Relaxed structures: Amm2 BaTiO3(100) on F-43m TiNiSn(110)

3 cells of BaTiO3(100) on 2 of TiNiSn(110), with [011] along [1-10]; the film is strained by +3.8% and −2.1% in the plane and −0.1% along its normal. The learned potential PET-MAD placed the film on the substrate, for up to three pairs of terminations. DFT then relaxed up to 6 Å on each side of the interface, with the rest of the substrate held and the rest of the film rigid, and the same atoms of each slab alone.

The interface (15 Ba, 22 Ni, 45 O, 22 Sn and 37 Ti atoms), relaxed in r2SCAN+rVV10:
141
Lattice="4.1671 0 0 0 11.7863 0 0 0 56" pbc="T T F"
Sn 0.001 2.871 7.575
Sn 0.001 8.764 7.575
Ni 2.085 4.353 7.85
Ti 0.001 5.792 7.863
Ni 2.085 10.246 7.85
Ti 0.001 11.685 7.863
Sn 2.084 0.012 9.838
Ni 0 1.463 9.798
Ti 2.086 2.945 9.767
Sn 2.084 5.905 9.838
Ni 0 7.356 9.798
Ti 2.086 8.838 9.767
Ti 0.001 0.003 11.896
Sn 0 2.948 11.874
Ni 2.084 4.418 11.893
Ti 0.001 5.896 11.896
Sn 0 8.841 11.874
Ni 2.084 10.311 11.893
Sn 2.084 0 13.959
Ni 0 1.473 13.959
Ti 2.084 2.947 13.959
Sn 2.084 5.893 13.959
Ni 0 7.366 13.959
Ti 2.084 8.84 13.959
Ti 0 0 16.042
Sn 0 2.947 16.042
Ni 2.084 4.42 16.042
Ti 0 5.893 16.042
Sn 0 8.84 16.042
Ni 2.084 10.313 16.042
Sn 2.084 0 18.126
Ni 0 1.473 18.126
Ti 2.084 2.947 18.126
Sn 2.084 5.893 18.126
Ni 0 7.366 18.126
Ti 2.084 8.84 18.126
Ti 0 0 20.209
Sn 0 2.947 20.209
Ni 2.084 4.42 20.209
Ti 0 5.893 20.209
Sn 0 8.84 20.209
Ni 2.084 10.313 20.209
Sn 2.084 0 22.293
Ni 0 1.473 22.293
Ti 2.084 2.947 22.293
Sn 2.084 5.893 22.293
Ni 0 7.366 22.293
Ti 2.084 8.84 22.293
Sn 4.16 8.863 24.319
Ti 4.155 0.015 24.39
Sn 0.003 2.935 24.396
Ni 2.086 4.398 24.395
Ti 0.005 5.874 24.366
Ni 2.076 10.337 24.358
Ni 0.006 7.308 26.346
Ti 2.071 8.774 26.308
Sn 2.037 0.046 26.461
Ni 4.133 1.529 26.537
Ti 2.092 2.925 26.495
Sn 2.098 5.858 26.49
Sn 4.151 8.951 28.248
Ni 2.08 10.266 28.325
Sn 0.054 3.178 28.416
Ti 0.028 6.102 28.609
Ni 2.159 4.629 28.736
Ti 3.788 11.722 29.013
O 2.488 0.729 30.377
O 0.154 6.492 30.505
O 0.255 2.554 30.579
Ti 2.133 2.59 30.721
O 2.233 4.569 30.678
Ti 1.966 10.358 30.701
O 0.128 10.713 30.73
Ti 2.148 6.579 30.761
O 2.127 8.483 30.883
O 2.211 2.584 32.585
Ba 0.077 4.567 32.636
Ba 0.015 0.655 32.708
O 2.217 6.472 32.663
Ba 0.009 8.515 32.695
O 2.182 10.574 32.696
O 0.203 2.632 34.637
O 2.229 4.564 34.635
O 0.198 6.532 34.633
O 2.204 8.511 34.616
O 2.21 0.687 34.665
Ti 2.036 2.611 34.708
Ti 2.046 6.525 34.672
O 0.187 10.473 34.653
Ti 2.021 10.467 34.651
Ba 0.015 0.629 36.632
O 2.194 2.638 36.634
Ba 0.015 4.558 36.632
O 2.194 6.566 36.634
Ba 0.015 8.486 36.632
O 2.194 10.495 36.634
O 2.204 0.69 38.616
O 0.188 2.619 38.616
Ti 2.022 2.555 38.613
O 2.204 4.619 38.616
O 0.188 6.548 38.616
Ti 2.022 6.484 38.613
O 2.204 8.548 38.616
Ti 2.022 10.413 38.613
O 0.188 10.476 38.616
Ba 0.015 0.629 40.598
O 2.194 2.638 40.599
Ba 0.015 4.558 40.598
O 2.194 6.566 40.599
Ba 0.015 8.486 40.598
O 2.194 10.495 40.599
O 2.204 0.69 42.581
O 0.188 2.619 42.581
Ti 2.022 2.555 42.578
O 2.204 4.619 42.581
O 0.188 6.548 42.581
Ti 2.022 6.484 42.578
O 2.204 8.548 42.581
Ti 2.022 10.413 42.578
O 0.188 10.476 42.581
Ba 0.01 0.641 44.535
O 2.197 2.631 44.544
Ba 0.01 4.569 44.535
O 2.197 6.559 44.544
Ba 0.01 8.498 44.535
O 2.197 10.488 44.544
O 2.196 0.66 46.551
O 0.17 2.621 46.579
Ti 2.027 2.616 46.578
O 2.196 4.588 46.551
O 0.17 6.55 46.579
Ti 2.027 6.545 46.578
O 2.196 8.517 46.551
O 0.17 10.478 46.579
Ti 2.027 10.473 46.578
Ba 4.151 0.654 48.417
Ba 4.151 4.583 48.417
Ba 4.151 8.512 48.417
O 2.216 2.623 48.464
O 2.216 6.552 48.464
O 2.216 10.481 48.464

The strained slab of Amm2 BaTiO3(100) alone (15 Ba, 45 O and 15 Ti atoms), relaxed in r2SCAN+rVV10:
75
Lattice="4.1671 0 0 0 11.7863 0 0 0 32" pbc="T T F"
O 2.244 0.602 7.107
O 2.244 4.531 7.107
O 2.244 8.459 7.106
O 0.255 2.589 7.176
O 0.255 6.518 7.175
O 0.255 10.447 7.175
Ti 2.012 2.638 7.254
Ti 2.012 6.566 7.254
Ti 2.012 10.495 7.254
Ba 0.007 0.639 9.033
Ba 0.008 4.569 9.033
Ba 0.008 8.497 9.032
O 2.189 2.602 9.12
O 2.189 6.531 9.12
O 2.189 10.46 9.119
O 2.2 0.651 11.102
O 0.191 2.6 11.104
Ti 1.998 2.574 11.119
O 2.2 4.58 11.102
O 0.191 6.529 11.104
Ti 1.998 6.503 11.119
O 2.2 8.508 11.102
Ti 1.998 10.432 11.119
O 0.191 10.457 11.104
Ba 4.165 0.613 13.075
O 2.178 2.622 13.077
Ba 4.165 4.542 13.075
O 2.178 6.55 13.077
Ba 4.165 8.47 13.075
O 2.178 10.479 13.077
O 2.188 0.674 15.059
Ti 2.006 2.539 15.056
O 0.172 2.603 15.059
O 2.188 4.603 15.059
O 0.172 6.532 15.059
Ti 2.006 6.468 15.056
O 2.188 8.532 15.059
Ti 2.006 10.397 15.056
O 0.172 10.46 15.059
Ba 4.165 0.613 17.041
O 2.178 2.622 17.043
Ba 4.165 4.542 17.041
O 2.178 6.55 17.043
Ba 4.165 8.47 17.041
O 2.178 10.479 17.043
O 2.188 0.674 19.024
Ti 2.006 2.539 19.021
O 0.172 2.603 19.024
O 2.188 4.603 19.024
O 0.172 6.532 19.024
Ti 2.006 6.468 19.021
O 2.188 8.532 19.024
Ti 2.006 10.397 19.021
O 0.172 10.46 19.024
Ba 4.161 0.625 20.977
O 2.18 2.615 20.987
Ba 4.161 4.553 20.977
O 2.18 6.543 20.987
Ba 4.161 8.482 20.977
O 2.18 10.472 20.987
O 2.18 0.644 22.994
O 0.153 2.605 23.022
Ti 2.011 2.6 23.021
O 2.18 4.572 22.994
O 0.153 6.534 23.022
Ti 2.011 6.529 23.021
O 2.18 8.501 22.994
O 0.153 10.462 23.022
Ti 2.011 10.457 23.021
Ba 4.135 0.639 24.86
O 2.2 2.608 24.907
Ba 4.135 4.567 24.86
O 2.2 6.536 24.907
Ba 4.135 8.496 24.86
O 2.2 10.465 24.907

The interface (15 Ba, 22 Ni, 45 O, 22 Sn and 37 Ti atoms), relaxed in r2SCAN+rVV10:
141
Lattice="4.1671 0 0 0 11.7863 0 0 0 56" pbc="T T F"
Sn 0.001 2.871 7.146
Sn 0.001 8.764 7.146
Ni 2.085 4.353 7.421
Ti 0.001 5.792 7.433
Ni 2.085 10.246 7.421
Ti 0.001 11.685 7.433
Ti 2.086 2.945 9.338
Ti 2.086 8.838 9.338
Sn 2.084 0.012 9.408
Ni 0 1.463 9.369
Sn 2.084 5.905 9.408
Ni 0 7.356 9.369
Sn 0 2.948 11.445
Sn 0 8.841 11.445
Ti 0.001 0.003 11.466
Ni 2.084 4.418 11.464
Ti 0.001 5.896 11.466
Ni 2.084 10.311 11.464
Sn 2.084 0 13.53
Ni 0 1.473 13.53
Ti 2.084 2.947 13.53
Sn 2.084 5.893 13.53
Ni 0 7.366 13.53
Ti 2.084 8.84 13.53
Ti 0 0 15.613
Sn 0 2.947 15.613
Ni 2.084 4.42 15.613
Ti 0 5.893 15.613
Sn 0 8.84 15.613
Ni 2.084 10.313 15.613
Sn 2.084 0 17.696
Ni 0 1.473 17.696
Ti 2.084 2.947 17.696
Sn 2.084 5.893 17.696
Ni 0 7.366 17.696
Ti 2.084 8.84 17.696
Ti 0 0 19.78
Sn 0 2.947 19.78
Ni 2.084 4.42 19.78
Ti 0 5.893 19.78
Sn 0 8.84 19.78
Ni 2.084 10.313 19.78
Sn 2.084 0 21.864
Ni 0 1.473 21.864
Ti 2.084 2.947 21.864
Sn 2.084 5.893 21.864
Ni 0 7.366 21.864
Ti 2.084 8.84 21.864
Sn 0 2.96 23.927
Sn 4.166 8.837 23.941
Ni 2.083 10.307 23.917
Ti 0 11.773 23.917
Ni 2.083 4.427 23.972
Ti 4.166 5.903 23.987
Sn 2.083 0.014 25.953
Ni 0 1.472 26.003
Ti 2.084 2.924 25.998
Ni 4.165 7.359 25.997
Ti 2.081 8.81 26.032
Sn 2.082 5.91 26.118
Ni 2.082 10.241 27.932
Sn 0.002 2.985 27.973
Ti 4.166 11.65 27.983
Ni 2.086 4.395 28.085
Sn 4.164 8.723 28.166
Ti 0.002 5.758 28.642
O 0 0.707 29.564
O 0.008 5.675 30.518
Ba 2.066 7.644 30.915
Ba 2.073 11.342 30.909
Ba 2.095 3.704 30.992
O 0.08 9.518 31.202
O 0.065 3.564 32.718
O 2.197 1.667 32.85
O 2.184 5.572 32.874
O 0.067 11.575 32.932
Ti 4.084 5.623 33.011
O 0.053 7.488 32.969
O 2.197 9.518 33.043
Ti 4.065 9.515 32.968
Ti 4.052 1.647 33.143
O 4.164 5.51 34.899
O 0.005 1.707 34.953
Ba 2.022 3.669 34.99
Ba 2.034 7.583 34.984
O 0.059 9.514 35.029
Ba 2.022 11.435 35.002
O 2.197 1.653 36.978
Ti 4.031 1.717 36.975
O 0.046 3.582 36.978
O 2.197 5.582 36.978
Ti 4.031 5.646 36.975
O 0.046 7.511 36.978
O 2.197 9.511 36.978
Ti 4.031 9.575 36.975
O 0.046 11.439 36.978
O 0.035 1.635 38.961
Ba 2.023 3.643 38.959
O 0.035 5.563 38.961
Ba 2.023 7.572 38.959
O 0.035 9.492 38.961
Ba 2.023 11.501 38.959
O 2.197 1.653 40.943
Ti 4.031 1.717 40.94
O 0.046 3.582 40.943
O 2.197 5.582 40.943
Ti 4.031 5.646 40.94
O 0.046 7.511 40.943
O 2.197 9.511 40.943
Ti 4.031 9.575 40.94
O 0.046 11.439 40.943
O 0.035 1.635 42.927
Ba 2.023 3.643 42.925
O 0.035 5.563 42.927
Ba 2.023 7.572 42.925
O 0.035 9.492 42.927
Ba 2.023 11.501 42.925
O 2.221 1.655 44.897
Ti 4.022 1.696 44.881
O 0.063 3.595 44.9
O 2.221 5.584 44.897
Ti 4.022 5.625 44.881
O 0.063 7.524 44.9
O 2.221 9.512 44.897
Ti 4.022 9.553 44.881
O 0.063 11.453 44.9
O 0.046 1.643 46.882
O 0.046 5.571 46.882
O 0.046 9.5 46.882
Ba 2.031 3.631 46.97
Ba 2.031 7.56 46.97
Ba 2.031 11.489 46.97
O 2.278 1.641 48.834
Ti 4.034 1.697 48.751
O 2.278 5.57 48.834
Ti 4.034 5.626 48.751
O 2.278 9.498 48.834
Ti 4.034 9.555 48.751
O 0.102 3.574 48.91
O 0.102 7.503 48.91
O 0.102 11.431 48.91

The strained slab of Amm2 BaTiO3(100) alone (15 Ba, 45 O and 15 Ti atoms), relaxed in r2SCAN+rVV10:
75
Lattice="4.1671 0 0 0 11.7863 0 0 0 32" pbc="T T F"
O 0.046 1.634 7.087
Ba 1.992 3.603 7.139
O 0.046 5.562 7.088
Ba 1.992 7.532 7.139
O 0.046 9.491 7.087
Ba 1.992 11.461 7.139
O 2.172 1.639 8.98
Ti 4.032 1.642 8.975
O 0.034 3.599 9.005
O 2.172 5.568 8.98
Ti 4.032 5.571 8.975
O 0.034 7.528 9.005
O 2.172 9.496 8.98
Ti 4.032 9.5 8.975
O 0.034 11.456 9.005
O 0.031 1.626 11.005
Ba 2.016 3.616 11.023
O 0.031 5.554 11.005
Ba 2.016 7.545 11.023
O 0.031 9.483 11.005
Ba 2.016 11.474 11.023
O 2.192 1.638 12.976
Ti 4.026 1.702 12.973
O 0.041 3.567 12.976
O 2.192 5.567 12.976
Ti 4.026 5.631 12.973
O 0.041 7.495 12.976
O 2.192 9.496 12.976
Ti 4.026 9.559 12.973
O 0.041 11.424 12.976
O 0.031 1.62 14.96
Ba 2.018 3.628 14.958
O 0.031 5.548 14.96
Ba 2.018 7.557 14.958
O 0.031 9.477 14.96
Ba 2.018 11.486 14.958
O 2.192 1.638 16.942
Ti 4.026 1.702 16.939
O 0.041 3.567 16.942
O 2.192 5.567 16.942
Ti 4.026 5.631 16.939
O 0.041 7.495 16.942
O 2.192 9.496 16.942
Ti 4.026 9.559 16.939
O 0.041 11.424 16.942
O 0.031 1.62 18.925
Ba 2.018 3.628 18.924
O 0.031 5.548 18.925
Ba 2.018 7.557 18.924
O 0.031 9.477 18.925
Ba 2.018 11.486 18.924
O 2.216 1.64 20.895
Ti 4.017 1.681 20.879
O 0.058 3.58 20.899
O 2.216 5.569 20.895
Ti 4.017 5.609 20.879
O 0.058 7.509 20.899
O 2.216 9.497 20.895
Ti 4.017 9.538 20.879
O 0.058 11.438 20.899
O 0.041 1.627 22.88
O 0.041 5.556 22.88
O 0.041 9.485 22.88
Ba 2.026 3.616 22.969
Ba 2.026 7.545 22.969
Ba 2.026 11.473 22.969
O 2.273 1.626 24.833
Ti 4.029 1.682 24.75
O 2.273 5.554 24.833
Ti 4.029 5.611 24.75
O 2.273 9.483 24.833
Ti 4.029 9.54 24.75
O 0.097 3.559 24.909
O 0.097 7.487 24.909
O 0.097 11.416 24.909
